Relaxed structures: MgSnP2O8

In MgSnP2O8, every Sn atom was replaced by Si, Ge or Pb. Each began in the structure of MgSnP2O8, and the atoms and the lattice relaxed within its symmetry.

MgSnP2O8 (C2/m), relaxed in r2SCAN+rVV10:
{"group": "C2/m", "cell": {"a": 7.862, "b": 5.261, "c": 6.5, "beta": 90.99}, "sites": [["Mg", "2a", 0, 0, 0], ["O", "4i", 0.2456, 0, 0.061], ["O", "4i", 0.2481, 0.5, 0.5452], ["O", "8j", 0.0317, 0.2581, 0.7403], ["P", "4i", 0.149, 0.5, 0.7473], ["Sn", "2c", 0, 0, 0.5]]}

MgSiP2O8 (C2/m), relaxed in PBEsol:
{"group": "C2/m", "cell": {"a": 7.569, "b": 5.05, "c": 6.314, "beta": 91.24}, "sites": [["Mg", "2a", 0, 0, 0], ["O", "4i", 0.2243, 0, 0.4607], ["O", "4i", 0.2413, 0.5, 0.9415], ["O", "8j", 0.0303, 0.2467, 0.7083], ["P", "4i", 0.1517, 0.5, 0.7283], ["Si", "2c", 0, 0, 0.5]]}

MgSiP2O8 (C2/m), relaxed in r2SCAN+rVV10:
{"group": "C2/m", "cell": {"a": 7.504, "b": 5.044, "c": 6.221, "beta": 90.77}, "sites": [["Mg", "2a", 0, 0, 0], ["O", "4i", 0.2254, 0, 0.4603], ["O", "4i", 0.2383, 0.5, 0.9457], ["O", "8j", 0.0283, 0.247, 0.7101], ["P", "4i", 0.1492, 0.5, 0.731], ["Si", "2c", 0, 0, 0.5]]}

MgGeP2O8 (C2/m), relaxed in PBEsol:
{"group": "C2/m", "cell": {"a": 7.697, "b": 5.148, "c": 6.399, "beta": 91.13}, "sites": [["Ge", "2c", 0, 0, 0.5], ["Mg", "2a", 0, 0, 0], ["O", "4i", 0.2361, 0, 0.4628], ["O", "4i", 0.2476, 0.5, 0.9386], ["O", "8j", 0.0307, 0.2516, 0.7211], ["P", "4i", 0.1515, 0.5, 0.7338]]}

MgGeP2O8 (C2/m), relaxed in r2SCAN+rVV10:
{"group": "C2/m", "cell": {"a": 7.629, "b": 5.138, "c": 6.302, "beta": 90.77}, "sites": [["Ge", "2c", 0, 0, 0.5], ["Mg", "2a", 0, 0, 0], ["O", "4i", 0.2367, 0, 0.4621], ["O", "4i", 0.2448, 0.5, 0.9428], ["O", "8j", 0.0286, 0.252, 0.7222], ["P", "4i", 0.1491, 0.5, 0.7362]]}

MgPbP2O8 (C2/m), relaxed in PBEsol:
{"group": "C2/m", "cell": {"a": 8.045, "b": 5.333, "c": 6.726, "beta": 90.52}, "sites": [["Mg", "2a", 0, 0, 0], ["O", "4i", 0.2372, 0.5, 0.5447], ["O", "4i", 0.2374, 0, 0.071], ["O", "8j", 0.0354, 0.2604, 0.7538], ["P", "4i", 0.1507, 0.5, 0.7508], ["Pb", "2c", 0, 0, 0.5]]}

MgPbP2O8 (C2/m), relaxed in r2SCAN+rVV10:
{"group": "C2/m", "cell": {"a": 7.954, "b": 5.323, "c": 6.638, "beta": 90.37}, "sites": [["Mg", "2a", 0, 0, 0], ["O", "4i", 0.2359, 0.5, 0.5458], ["O", "4i", 0.2405, 0, 0.0669], ["O", "8j", 0.0322, 0.2609, 0.7547], ["P", "4i", 0.1477, 0.5, 0.7533], ["Pb", "2c", 0, 0, 0.5]]}

MgPbP2O8 (C2/m), held on the lattice of MgSnP2O8, relaxed in r2SCAN:
{"group": "C2/m", "cell": {"a": 7.917, "b": 5.265, "c": 6.558, "beta": 91.27}, "sites": [["Mg", "2a", 0, 0, 0], ["O", "4i", 0.234, 0.5, 0.5466], ["O", "4i", 0.2417, 0, 0.0611], ["O", "8j", 0.0297, 0.2604, 0.7556], ["P", "4i", 0.1469, 0.5, 0.7548], ["Pb", "2c", 0, 0, 0.5]]}

MgPbP2O8 (C2/m), held on the lattice of MgSnP2O8, relaxed in PBEsol:
{"group": "C2/m", "cell": {"a": 7.935, "b": 5.268, "c": 6.594, "beta": 91.24}, "sites": [["Mg", "2a", 0, 0, 0], ["O", "4i", 0.2331, 0.5, 0.5447], ["O", "4i", 0.2415, 0, 0.0617], ["O", "8j", 0.0293, 0.2596, 0.7559], ["P", "4i", 0.1473, 0.5, 0.7537], ["Pb", "2c", 0, 0, 0.5]]}

MgPbP2O8 (C2/m), held on the lattice of MgSnP2O8, relaxed in r2SCAN+rVV10:
{"group": "C2/m", "cell": {"a": 7.862, "b": 5.261, "c": 6.5, "beta": 90.99}, "sites": [["Mg", "2a", 0, 0, 0], ["O", "4i", 0.2323, 0.5, 0.5454], ["O", "4i", 0.244, 0, 0.0579], ["O", "8j", 0.0267, 0.2604, 0.757], ["P", "4i", 0.1448, 0.5, 0.7563], ["Pb", "2c", 0, 0, 0.5]]}
